Relaxed crystal structures

AcTe2 (P4/nmm), relaxed in LDA:
{"group": "P4/nmm", "origin": 2, "cell": {"a": 4.574, "c": 9.314}, "sites": [["Ac", "2c", 0.25, 0.25, 0.2741], ["Te", "2a", 0.75, 0.25, 0], ["Te", "2c", 0.25, 0.25, 0.6351]]}

CaAc2Te7 (Cmmm), relaxed in r2SCAN+rVV10:
{"group": "Cmmm", "cell": {"a": 4.488, "b": 33.976, "c": 4.488}, "sites": [["Ca", "2a", 0, 0, 0], ["Te", "2c", 0.5, 0, 0.5], ["Te", "4i", 0, 0.0898, 0], ["Ac", "4j", 0, 0.3856, 0.5], ["Te", "4j", 0, 0.195, 0.5], ["Te", "4i", 0, 0.3051, 0]]}

SrTe3 (Cmcm), relaxed in r2SCAN+rVV10:
{"group": "Cmcm", "cell": {"a": 4.377, "b": 27.776, "c": 4.378}, "sites": [["Sr", "4c", 0, 0.1699, 0.25], ["Te", "4c", 0, 0.2938, 0.25], ["Te", "4c", 0, 0.9321, 0.25], ["Te", "4c", 0, 0.5675, 0.25]]}

SrAc2Te7 (Cmmm), relaxed in r2SCAN+rVV10:
{"group": "Cmmm", "cell": {"a": 4.517, "b": 34.583, "c": 4.519}, "sites": [["Sr", "2a", 0, 0, 0], ["Te", "2c", 0.5, 0, 0.5], ["Te", "4i", 0, 0.0929, 0], ["Ac", "4j", 0, 0.3827, 0.5], ["Te", "4j", 0, 0.196, 0.5], ["Te", "4i", 0, 0.3041, 0]]}

CaY2Te7 (Cmmm), relaxed in r2SCAN+rVV10:
{"group": "Cmmm", "cell": {"a": 4.346, "b": 33.386, "c": 4.282}, "sites": [["Ca", "2a", 0, 0, 0], ["Te", "2c", 0.5, 0, 0.5], ["Te", "4i", 0, 0.0921, 0], ["Y", "4j", 0, 0.3817, 0.5], ["Te", "4j", 0, 0.1934, 0.5], ["Te", "4i", 0, 0.3064, 0]]}

Ac2MgTe7 (Cmmm), relaxed in r2SCAN+rVV10:
{"group": "Cmmm", "cell": {"a": 4.473, "b": 33.011, "c": 4.473}, "sites": [["Mg", "2a", 0, 0, 0], ["Te", "2c", 0.5, 0, 0.5], ["Te", "4i", 0, 0.0842, 0], ["Ac", "4j", 0, 0.3896, 0.5], ["Te", "4j", 0, 0.1934, 0.5], ["Te", "4i", 0, 0.3067, 0]]}

CaAc2Te7 (Pmmn), relaxed in r2SCAN+rVV10:
{"group": "Pmmn", "origin": 2, "cell": {"a": 4.481, "b": 4.487, "c": 33.698}, "sites": [["Ca", "2a", 0.25, 0.25, 0.0426], ["Te", "2a", 0.25, 0.25, 0.949], ["Te", "2a", 0.25, 0.25, 0.1344], ["Ac", "2a", 0.25, 0.25, 0.8395], ["Te", "2b", 0.25, 0.75, 0.2418], ["Te", "2b", 0.25, 0.75, 0.7581], ["Te", "2a", 0.25, 0.25, 0.3529], ["Te", "2a", 0.25, 0.25, 0.6472], ["Ac", "2b", 0.25, 0.75, 0.5662], ["Te", "2b", 0.25, 0.75, 0.4632]]}

CaAc2Te7 (Cmcm), relaxed in r2SCAN+rVV10:
{"group": "Cmcm", "cell": {"a": 4.499, "b": 66.423, "c": 4.486}, "sites": [["Ac", "4c", 0, 0.2164, 0.25], ["Te", "4c", 0, 0.2688, 0.25], ["Ca", "4c", 0, 0.3704, 0.25], ["Te", "4c", 0, 0.4174, 0.25], ["Te", "4c", 0, 0.1221, 0.25], ["Ac", "4c", 0, 0.0695, 0.25], ["Te", "4c", 0, 0.8243, 0.25], ["Te", "4c", 0, 0.6758, 0.25], ["Te", "4c", 0, 0.9719, 0.25], ["Te", "4c", 0, 0.5282, 0.25]]}
